Relaxed structures: P213 ZrOS(100) on P63/mmc WSe2(0001)

3 cells of ZrOS(100) on 10 of WSe2(0001), with [010] along [1-100]; the film is strained by +0.1% and −3.7% in the plane and +2.1% along its normal. The learned potential PET-MAD placed the film on the substrate, for up to three pairs of terminations. DFT then relaxed up to 6 Å on each side of the interface, with the rest of the substrate held and the rest of the film rigid, and the same atoms of each slab alone.

The interface (42 O, 42 S, 80 Se, 40 W and 42 Zr atoms), relaxed in r2SCAN+rVV10:
246
Lattice="0 5.7146 0 -16.4966 0 0 0 0 60.48" pbc="T T F"
Se -14.841 0.946 7.847
Se -11.541 0.946 7.847
Se -8.242 0.946 7.847
Se -4.942 0.946 7.847
Se -1.643 0.946 7.847
Se -16.49 3.803 7.847
Se -13.191 3.803 7.847
Se -9.892 3.803 7.847
Se -6.592 3.803 7.847
Se -3.293 3.803 7.847
W -16.493 1.898 9.511
W -13.194 1.898 9.511
W -9.894 1.898 9.511
W -6.595 1.898 9.511
W -3.296 1.898 9.511
W -14.843 4.755 9.511
W -11.544 4.755 9.511
W -8.245 4.755 9.511
W -4.945 4.755 9.511
W -1.646 4.755 9.511
Se -14.843 0.945 11.171
Se -11.544 0.945 11.171
Se -8.245 0.945 11.171
Se -4.945 0.945 11.171
Se -1.646 0.945 11.171
Se -16.493 3.803 11.171
Se -13.193 3.803 11.171
Se -9.894 3.803 11.171
Se -6.595 3.803 11.171
Se -3.296 3.803 11.171
Se -13.197 1.905 14.487
Se -9.898 1.905 14.487
Se -6.599 1.905 14.487
Se -3.299 1.905 14.487
Se 0 1.905 14.487
Se -14.847 4.762 14.487
Se -11.548 4.762 14.487
Se -8.248 4.762 14.487
Se -4.949 4.762 14.487
Se -1.65 4.762 14.487
W -14.847 0.952 16.153
W -11.548 0.952 16.153
W -8.248 0.952 16.153
W -4.949 0.952 16.153
W -1.65 0.952 16.153
W -13.197 3.81 16.153
W -9.898 3.81 16.153
W -6.599 3.81 16.153
W -3.299 3.81 16.153
W 0 3.81 16.153
Se -13.197 1.905 17.82
Se -9.898 1.905 17.82
Se -6.599 1.905 17.82
Se -3.299 1.905 17.82
Se 0 1.905 17.82
Se -14.847 4.762 17.82
Se -11.548 4.762 17.82
Se -8.248 4.762 17.82
Se -4.949 4.762 17.82
Se -1.65 4.762 17.82
Se -14.847 0.952 21.029
Se -11.548 0.952 21.029
Se -8.248 0.952 21.029
Se -4.949 0.952 21.029
Se -1.65 0.952 21.029
Se -13.197 3.81 21.029
Se -9.898 3.81 21.029
Se -6.599 3.81 21.029
Se -3.299 3.81 21.029
Se 0 3.81 21.029
W -13.197 1.905 22.695
W -9.898 1.905 22.695
W -6.599 1.905 22.695
W -3.299 1.905 22.695
W 0 1.905 22.695
W -14.847 4.762 22.695
W -11.548 4.762 22.695
W -8.248 4.762 22.695
W -4.949 4.762 22.695
W -1.65 4.762 22.695
Se -14.847 0.952 24.361
Se -11.548 0.952 24.361
Se -8.248 0.952 24.361
Se -4.949 0.952 24.361
Se -1.65 0.952 24.361
Se -13.197 3.81 24.361
Se -9.898 3.81 24.361
Se -6.599 3.81 24.361
Se -3.299 3.81 24.361
Se 0 3.81 24.361
Se -6.605 1.861 27.628
Se -0.003 1.859 27.612
Se -14.848 4.708 27.626
Se -11.546 4.734 27.638
Se -8.258 4.709 27.634
Se -4.956 4.721 27.62
Se -1.649 4.715 27.62
Se -13.189 1.868 27.665
Se -9.908 1.866 27.653
Se -3.307 1.863 27.656
W -14.877 0.892 29.284
W -11.534 0.893 29.328
W -8.249 0.898 29.29
W -4.974 0.886 29.299
W -1.627 0.893 29.29
W -13.193 3.803 29.314
W -9.91 3.778 29.318
W -6.595 3.77 29.301
W -3.306 3.8 29.299
W -0.005 3.753 29.298
Se -13.23 1.871 30.929
Se -6.612 1.864 30.948
Se -3.301 1.864 30.931
Se -16.494 1.85 30.968
Se -9.872 1.867 30.991
Se -14.868 4.715 30.988
Se -11.547 4.728 31.007
Se -8.244 4.708 30.983
Se -4.96 4.721 30.994
Se -1.639 4.718 30.971
O -7.238 0.337 33.738
Zr -8.278 1.918 33.663
O -12.69 0.24 33.769
O -1.75 0.308 33.769
Zr -13.679 1.857 33.77
Zr -2.777 1.902 33.757
S -11.593 3.213 33.884
S -6.144 3.258 33.885
S -0.666 3.259 33.9
S -15.385 0.513 34.911
S -9.867 0.524 34.92
S -4.416 0.527 34.941
O -14.37 3.349 35.001
O -8.847 3.359 35
O -3.397 3.379 35.029
Zr -13.06 4.849 35.404
Zr -7.558 4.907 35.376
Zr -2.077 4.887 35.406
Zr -15.851 2.731 36.319
Zr -10.319 2.725 36.325
Zr -4.869 2.744 36.343
O -11.578 4.307 36.734
O -6.107 4.331 36.74
O -0.597 4.319 36.742
S -12.63 1.417 36.793
S -7.142 1.428 36.829
S -1.639 1.427 36.815
S -14.389 4.268 37.831
S -8.89 4.274 37.834
S -3.398 4.277 37.844
O -15.431 1.464 37.918
O -9.94 1.462 37.929
O -4.437 1.47 37.929
Zr -11.167 5.575 38.343
Zr -5.671 5.588 38.347
Zr -0.171 5.583 38.344
Zr -13.914 2.011 39.22
Zr -8.415 2.011 39.22
Zr -2.917 2.011 39.22
O -12.664 0.433 39.673
O -7.165 0.433 39.673
O -1.666 0.433 39.673
S -11.651 3.342 39.76
S -6.153 3.342 39.76
S -0.654 3.342 39.76
S -15.372 0.486 40.723
S -9.873 0.486 40.723
S -4.375 0.486 40.723
O -14.36 3.288 40.81
O -8.861 3.288 40.81
O -3.363 3.288 40.81
Zr -13.111 4.867 41.263
Zr -7.612 4.867 41.263
Zr -2.114 4.867 41.263
Zr -15.862 2.744 42.133
Zr -10.363 2.744 42.133
Zr -4.864 2.744 42.133
O -11.613 4.322 42.587
O -6.114 4.322 42.587
O -0.615 4.322 42.587
S -12.626 1.412 42.672
S -7.127 1.412 42.672
S -1.628 1.412 42.672
S -14.405 4.271 43.637
S -8.906 4.271 43.637
S -3.407 4.271 43.637
O -15.416 1.466 43.723
O -9.917 1.466 43.723
O -4.418 1.466 43.723
Zr -11.167 5.603 44.176
Zr -5.669 5.603 44.176
Zr -0.17 5.603 44.176
Zr -13.914 2.011 45.047
Zr -8.415 2.011 45.047
Zr -2.917 2.011 45.047
O -12.664 0.433 45.5
O -7.165 0.433 45.5
O -1.666 0.433 45.5
S -11.651 3.342 45.586
S -6.153 3.342 45.586
S -0.654 3.342 45.586
S -15.372 0.486 46.549
S -9.873 0.486 46.549
S -4.375 0.486 46.549
O -14.36 3.288 46.637
O -8.861 3.288 46.637
O -3.363 3.288 46.637
Zr -13.111 4.867 47.089
Zr -7.612 4.867 47.089
Zr -2.114 4.867 47.089
Zr -15.863 2.719 47.956
Zr -10.364 2.719 47.956
Zr -4.865 2.719 47.956
O -11.593 4.319 48.386
O -6.095 4.319 48.386
O -0.596 4.319 48.386
S -12.639 1.411 48.472
S -7.14 1.411 48.472
S -1.641 1.411 48.472
S -14.391 4.278 49.503
S -8.893 4.278 49.503
S -3.394 4.278 49.503
O -15.435 1.454 49.566
O -9.936 1.454 49.566
O -4.438 1.454 49.566
Zr -11.179 5.589 49.972
Zr -5.68 5.589 49.972
Zr -0.181 5.589 49.972
Zr -13.982 2.033 50.913
Zr -8.483 2.033 50.913
Zr -2.984 2.033 50.913
O -12.664 0.516 51.293
O -7.165 0.516 51.293
O -1.666 0.516 51.293
S -11.655 3.383 51.352
S -6.156 3.383 51.352
S -0.657 3.383 51.352
S -15.404 0.36 52.466
S -9.906 0.36 52.466
S -4.407 0.36 52.466
Zr -13.29 4.764 52.546
Zr -7.791 4.764 52.546
Zr -2.292 4.764 52.546
O -14.261 3.14 52.576
O -8.762 3.14 52.576
O -3.263 3.14 52.576

The strained slab of P213 ZrOS(100) alone (42 O, 42 S and 42 Zr atoms), relaxed in r2SCAN+rVV10:
126
Lattice="0 5.7146 0 -16.4966 0 0 0 0 32" pbc="T T F"
O -12.74 0.261 6.589
O -7.24 0.258 6.593
O -1.737 0.255 6.593
Zr -13.717 1.873 6.627
Zr -8.216 1.871 6.632
Zr -2.712 1.869 6.633
S -11.632 3.218 6.704
S -6.133 3.217 6.707
S -0.629 3.217 6.705
S -15.38 0.502 7.8
S -9.885 0.502 7.8
S -4.383 0.502 7.798
O -14.369 3.346 7.877
O -8.874 3.346 7.876
O -3.373 3.346 7.875
Zr -13.055 4.857 8.231
Zr -7.559 4.854 8.234
Zr -2.058 4.853 8.234
Zr -15.851 2.715 9.178
Zr -10.355 2.714 9.178
Zr -4.855 2.715 9.177
S -12.643 1.407 9.642
S -7.145 1.407 9.64
S -1.646 1.407 9.638
O -11.598 4.3 9.587
O -6.099 4.299 9.588
O -0.599 4.299 9.588
S -14.396 4.257 10.689
S -8.897 4.257 10.689
S -3.398 4.257 10.688
O -15.447 1.454 10.78
O -9.947 1.454 10.779
O -4.448 1.454 10.779
Zr -11.172 5.564 11.188
Zr -5.673 5.564 11.188
Zr -0.174 5.563 11.188
Zr -13.92 1.998 12.064
Zr -8.421 1.998 12.064
Zr -2.922 1.998 12.064
O -12.669 0.421 12.517
O -7.17 0.421 12.517
O -1.672 0.421 12.517
S -11.657 3.329 12.604
S -6.158 3.329 12.604
S -0.659 3.329 12.604
S -15.378 0.473 13.566
S -9.879 0.473 13.566
S -4.38 0.473 13.566
O -14.366 3.275 13.654
O -8.867 3.275 13.654
O -3.368 3.275 13.654
Zr -13.117 4.854 14.107
Zr -7.618 4.854 14.107
Zr -2.119 4.854 14.107
Zr -15.867 2.731 14.977
Zr -10.368 2.731 14.977
Zr -4.869 2.731 14.977
O -11.618 4.309 15.431
O -6.119 4.309 15.431
O -0.621 4.309 15.431
S -12.631 1.399 15.515
S -7.133 1.399 15.515
S -1.634 1.399 15.515
S -14.41 4.258 16.481
S -8.911 4.258 16.481
S -3.413 4.258 16.481
O -15.421 1.454 16.567
O -9.922 1.454 16.567
O -4.423 1.454 16.567
Zr -11.173 5.59 17.02
Zr -5.674 5.59 17.02
Zr -0.175 5.59 17.02
Zr -13.92 1.998 17.89
Zr -8.421 1.998 17.89
Zr -2.922 1.998 17.89
O -12.669 0.421 18.344
O -7.17 0.421 18.344
O -1.672 0.421 18.344
S -11.657 3.329 18.43
S -6.158 3.329 18.43
S -0.659 3.329 18.43
S -15.378 0.473 19.393
S -9.879 0.473 19.393
S -4.38 0.473 19.393
O -14.366 3.275 19.481
O -8.867 3.275 19.481
O -3.368 3.275 19.481
Zr -13.117 4.854 19.933
Zr -7.618 4.854 19.933
Zr -2.119 4.854 19.933
Zr -15.868 2.706 20.8
Zr -10.37 2.706 20.8
Zr -4.871 2.706 20.8
O -11.599 4.307 21.23
O -6.1 4.307 21.23
O -0.601 4.307 21.23
S -12.644 1.398 21.316
S -7.145 1.398 21.316
S -1.646 1.398 21.316
S -14.397 4.266 22.347
S -8.898 4.266 22.347
S -3.399 4.266 22.347
O -15.441 1.442 22.41
O -9.942 1.442 22.41
O -4.443 1.442 22.41
Zr -11.184 5.577 22.816
Zr -5.686 5.577 22.816
Zr -0.187 5.577 22.816
Zr -13.987 2.02 23.757
Zr -8.488 2.02 23.757
Zr -2.99 2.02 23.757
O -12.669 0.503 24.137
O -7.17 0.503 24.137
O -1.671 0.503 24.137
S -11.661 3.37 24.196
S -6.162 3.37 24.196
S -0.663 3.37 24.196
S -15.41 0.347 25.31
S -9.911 0.347 25.31
S -4.412 0.347 25.31
O -14.266 3.128 25.42
O -8.768 3.128 25.42
O -3.269 3.128 25.42
Zr -13.295 4.751 25.39
Zr -7.796 4.751 25.39
Zr -2.297 4.751 25.39

The interface (42 O, 42 S, 80 Se, 40 W and 42 Zr atoms), relaxed in r2SCAN+rVV10:
246
Lattice="0 5.7146 0 -16.4966 0 0 0 0 60.48" pbc="T T F"
Se -14.841 0.946 7.622
Se -11.541 0.946 7.622
Se -8.242 0.946 7.622
Se -4.942 0.946 7.622
Se -1.643 0.946 7.622
Se -16.49 3.803 7.622
Se -13.191 3.803 7.622
Se -9.892 3.803 7.622
Se -6.592 3.803 7.622
Se -3.293 3.803 7.622
W -16.493 1.898 9.285
W -13.194 1.898 9.285
W -9.894 1.898 9.285
W -6.595 1.898 9.285
W -3.296 1.898 9.285
W -14.843 4.755 9.285
W -11.544 4.755 9.285
W -8.245 4.755 9.285
W -4.945 4.755 9.285
W -1.646 4.755 9.285
Se -14.843 0.945 10.946
Se -11.544 0.945 10.946
Se -8.245 0.945 10.946
Se -4.945 0.945 10.946
Se -1.646 0.945 10.946
Se -16.493 3.803 10.946
Se -13.193 3.803 10.946
Se -9.894 3.803 10.946
Se -6.595 3.803 10.946
Se -3.296 3.803 10.946
Se -13.197 1.905 14.262
Se -9.898 1.905 14.262
Se -6.599 1.905 14.262
Se -3.299 1.905 14.262
Se 0 1.905 14.262
Se -14.847 4.762 14.262
Se -11.548 4.762 14.262
Se -8.248 4.762 14.262
Se -4.949 4.762 14.262
Se -1.65 4.762 14.262
W -14.847 0.952 15.928
W -11.548 0.952 15.928
W -8.248 0.952 15.928
W -4.949 0.952 15.928
W -1.65 0.952 15.928
W -13.197 3.81 15.928
W -9.898 3.81 15.928
W -6.599 3.81 15.928
W -3.299 3.81 15.928
W 0 3.81 15.928
Se -13.197 1.905 17.594
Se -9.898 1.905 17.594
Se -6.599 1.905 17.594
Se -3.299 1.905 17.594
Se 0 1.905 17.594
Se -14.847 4.762 17.594
Se -11.548 4.762 17.594
Se -8.248 4.762 17.594
Se -4.949 4.762 17.594
Se -1.65 4.762 17.594
Se -14.847 0.952 20.803
Se -11.548 0.952 20.803
Se -8.248 0.952 20.803
Se -4.949 0.952 20.803
Se -1.65 0.952 20.803
Se -13.197 3.81 20.803
Se -9.898 3.81 20.803
Se -6.599 3.81 20.803
Se -3.299 3.81 20.803
Se 0 3.81 20.803
W -13.197 1.905 22.469
W -9.898 1.905 22.469
W -6.599 1.905 22.469
W -3.299 1.905 22.469
W 0 1.905 22.469
W -14.847 4.762 22.469
W -11.548 4.762 22.469
W -8.248 4.762 22.469
W -4.949 4.762 22.469
W -1.65 4.762 22.469
Se -14.847 0.952 24.136
Se -11.548 0.952 24.136
Se -8.248 0.952 24.136
Se -4.949 0.952 24.136
Se -1.65 0.952 24.136
Se -13.197 3.81 24.136
Se -9.898 3.81 24.136
Se -6.599 3.81 24.136
Se -3.299 3.81 24.136
Se 0 3.81 24.136
Se -13.188 0.075 27.431
Se -9.911 0.076 27.422
Se -6.591 0.079 27.4
Se -3.3 0.076 27.421
Se -0.001 0.083 27.398
Se -14.838 2.946 27.399
Se -11.551 2.945 27.423
Se -8.255 2.937 27.395
Se -4.942 2.946 27.401
Se -1.657 2.944 27.399
W -13.204 1.987 29.077
W -9.893 1.991 29.075
W -6.598 1.994 29.053
W -3.298 1.987 29.07
W 0 2.002 29.052
W -14.854 4.845 29.073
W -11.549 4.834 29.11
W -8.239 4.839 29.06
W -4.952 4.84 29.083
W -1.645 4.839 29.074
Se -9.865 0.084 30.729
Se -6.608 0.103 30.725
Se -0.007 0.113 30.704
Se -14.855 2.946 30.735
Se -11.551 2.913 30.745
Se -8.238 2.941 30.743
Se -4.95 2.93 30.72
Se -1.649 2.931 30.741
Se -13.222 0.083 30.774
Se -3.288 0.075 30.758
O -15.521 1.523 33.549
O -4.568 1.554 33.542
S -16.483 4.391 33.508
S -5.536 4.422 33.532
O -10.05 1.59 33.579
S -11.066 4.46 33.576
Zr -14.467 0.046 34.126
Zr -9.027 0.08 34.138
Zr -3.512 0.059 34.08
Zr -11.366 2.324 34.905
Zr -5.862 2.308 34.883
Zr -0.349 2.293 34.865
O -12.732 0.744 35.124
O -7.24 0.735 35.092
O -1.728 0.718 35.059
S -2.724 3.535 35.336
S -13.726 3.533 35.375
S -8.227 3.547 35.359
S -15.475 0.704 36.401
S -9.972 0.719 36.42
S -4.468 0.713 36.392
O -10.995 3.531 36.533
O -5.497 3.531 36.512
O -0.008 3.521 36.504
Zr -1.263 5.147 36.73
Zr -6.747 5.155 36.746
Zr -12.249 5.155 36.764
Zr -14.948 3.035 37.769
Zr -9.429 3.039 37.778
Zr -3.938 3.033 37.766
O -2.686 4.604 38.148
S -1.694 1.656 38.243
O -13.684 4.602 38.162
O -8.177 4.609 38.158
S -12.693 1.663 38.255
S -7.188 1.662 38.251
S -16.403 4.538 39.236
S -10.904 4.538 39.236
S -5.405 4.538 39.236
O -15.391 1.736 39.324
O -9.892 1.736 39.324
O -4.393 1.736 39.324
Zr -14.142 0.157 39.776
Zr -8.643 0.157 39.776
Zr -3.144 0.157 39.776
Zr -11.394 2.28 40.646
Zr -5.895 2.28 40.646
Zr -0.396 2.28 40.646
O -12.644 0.702 41.101
O -7.145 0.702 41.101
O -1.646 0.702 41.101
S -13.657 3.612 41.185
S -8.158 3.612 41.185
S -2.659 3.612 41.185
S -15.436 0.753 42.151
S -9.937 0.753 42.151
S -4.438 0.753 42.151
O -16.447 3.558 42.237
O -10.948 3.558 42.237
O -5.449 3.558 42.237
Zr -12.198 5.136 42.689
Zr -6.699 5.136 42.689
Zr -1.2 5.136 42.689
Zr -14.945 3.013 43.56
Zr -9.446 3.013 43.56
Zr -3.947 3.013 43.56
O -13.695 4.59 44.014
O -8.196 4.59 44.014
O -2.697 4.59 44.014
S -12.682 1.682 44.1
S -7.183 1.682 44.1
S -1.685 1.682 44.1
S -16.403 4.538 45.063
S -10.904 4.538 45.063
S -5.405 4.538 45.063
O -15.391 1.736 45.151
O -9.892 1.736 45.151
O -4.393 1.736 45.151
Zr -14.142 0.157 45.603
Zr -8.643 0.157 45.603
Zr -3.144 0.157 45.603
Zr -11.394 2.28 46.473
Zr -5.895 2.28 46.473
Zr -0.396 2.28 46.473
O -12.644 0.702 46.928
O -7.145 0.702 46.928
O -1.646 0.702 46.928
S -13.657 3.612 47.012
S -8.158 3.612 47.012
S -2.659 3.612 47.012
S -15.443 0.774 48.001
S -9.944 0.774 48.001
S -4.445 0.774 48.001
O -16.427 3.546 48.084
O -10.928 3.546 48.084
O -5.429 3.546 48.084
Zr -12.188 5.109 48.472
Zr -6.69 5.109 48.472
Zr -1.191 5.109 48.472
Zr -14.995 3.002 49.496
Zr -9.497 3.002 49.496
Zr -3.998 3.002 49.496
S -12.721 1.727 49.829
S -7.222 1.727 49.829
S -1.723 1.727 49.829
O -13.725 4.618 49.767
O -8.226 4.618 49.767
O -2.727 4.618 49.767
S -16.442 4.651 50.869
S -10.943 4.651 50.869
S -5.444 4.651 50.869
O -15.442 1.733 51.171
O -9.943 1.733 51.171
O -4.445 1.733 51.171
Zr -14.067 0.117 51.42
Zr -8.568 0.117 51.42
Zr -3.069 0.117 51.42
Zr -11.763 2.435 52.044
Zr -6.264 2.435 52.044
Zr -0.765 2.435 52.044
O -12.732 0.934 52.69
O -7.234 0.934 52.69
O -1.735 0.934 52.69
S -13.725 3.807 52.9
S -8.226 3.807 52.9
S -2.727 3.807 52.9

The strained slab of P213 ZrOS(100) alone (42 O, 42 S and 42 Zr atoms), relaxed in r2SCAN+rVV10:
126
Lattice="0 5.7146 0 -16.4966 0 0 0 0 33.6" pbc="T T F"
S -11.004 4.414 7.082
S -5.506 4.415 7.083
S -0.006 4.414 7.082
O -15.504 1.554 7.231
O -10.004 1.554 7.232
O -4.507 1.554 7.232
Zr -14.518 0.051 7.84
Zr -9.019 0.051 7.84
Zr -3.521 0.052 7.841
Zr -11.334 2.352 8.512
Zr -5.836 2.352 8.513
Zr -0.337 2.352 8.512
O -12.713 0.744 8.757
O -7.214 0.745 8.758
O -1.715 0.745 8.757
S -13.715 3.543 9.047
S -8.217 3.544 9.047
S -2.718 3.544 9.046
S -15.48 0.739 10.088
S -9.981 0.739 10.088
S -4.482 0.74 10.088
O -16.492 3.564 10.161
O -10.993 3.564 10.161
O -5.495 3.564 10.161
Zr -12.258 5.183 10.425
Zr -6.759 5.183 10.425
Zr -1.26 5.183 10.425
Zr -14.948 3.068 11.443
Zr -9.449 3.068 11.443
Zr -3.95 3.068 11.443
O -13.692 4.636 11.832
O -8.193 4.636 11.832
O -2.694 4.636 11.832
S -12.7 1.693 11.924
S -7.201 1.693 11.924
S -1.702 1.693 11.923
S -16.415 4.571 12.908
S -10.916 4.571 12.908
S -5.417 4.571 12.908
O -15.403 1.768 12.996
O -9.904 1.768 12.996
O -4.405 1.768 12.996
Zr -14.154 0.189 13.448
Zr -8.655 0.189 13.448
Zr -3.156 0.189 13.448
Zr -11.405 2.312 14.319
Zr -5.906 2.312 14.319
Zr -0.407 2.312 14.319
O -12.655 0.735 14.773
O -7.156 0.735 14.773
O -1.658 0.735 14.773
S -13.668 3.644 14.857
S -8.169 3.644 14.857
S -2.671 3.644 14.857
S -15.447 0.785 15.823
S -9.948 0.785 15.823
S -4.449 0.785 15.823
O -16.458 3.59 15.909
O -10.959 3.59 15.909
O -5.46 3.59 15.909
Zr -12.21 5.168 16.361
Zr -6.711 5.168 16.361
Zr -1.212 5.168 16.361
Zr -14.957 3.046 17.232
Zr -9.458 3.046 17.232
Zr -3.959 3.046 17.232
O -13.706 4.623 17.686
O -8.207 4.623 17.686
O -2.708 4.623 17.686
S -12.694 1.715 17.772
S -7.195 1.715 17.772
S -1.696 1.715 17.772
S -16.415 4.571 18.735
S -10.916 4.571 18.735
S -5.417 4.571 18.735
O -15.403 1.768 18.823
O -9.904 1.768 18.823
O -4.405 1.768 18.823
Zr -14.154 0.189 19.275
Zr -8.655 0.189 19.275
Zr -3.156 0.189 19.275
Zr -11.405 2.312 20.145
Zr -5.906 2.312 20.145
Zr -0.407 2.312 20.145
O -12.655 0.735 20.6
O -7.156 0.735 20.6
O -1.658 0.735 20.6
S -13.668 3.644 20.684
S -8.169 3.644 20.684
S -2.671 3.644 20.684
S -15.454 0.807 21.673
S -9.955 0.807 21.673
S -4.456 0.807 21.673
O -16.439 3.578 21.756
O -10.94 3.578 21.756
O -5.441 3.578 21.756
Zr -12.2 5.141 22.144
Zr -6.701 5.141 22.144
Zr -1.202 5.141 22.144
Zr -15.007 3.034 23.168
Zr -9.508 3.034 23.168
Zr -4.009 3.034 23.168
O -13.736 4.65 23.439
O -8.238 4.65 23.439
O -2.739 4.65 23.439
S -12.732 1.76 23.501
S -7.234 1.76 23.501
S -1.735 1.76 23.501
S -16.453 4.684 24.541
S -10.954 4.684 24.541
S -5.455 4.684 24.541
O -15.454 1.766 24.843
O -9.955 1.766 24.843
O -4.456 1.766 24.843
Zr -14.078 0.15 25.092
Zr -8.579 0.15 25.092
Zr -3.08 0.15 25.092
Zr -11.775 2.467 25.716
Zr -6.276 2.467 25.716
Zr -0.777 2.467 25.716
O -12.744 0.967 26.362
O -7.245 0.967 26.362
O -1.746 0.967 26.362
S -13.737 3.84 26.573
S -8.238 3.84 26.573
S -2.739 3.84 26.573
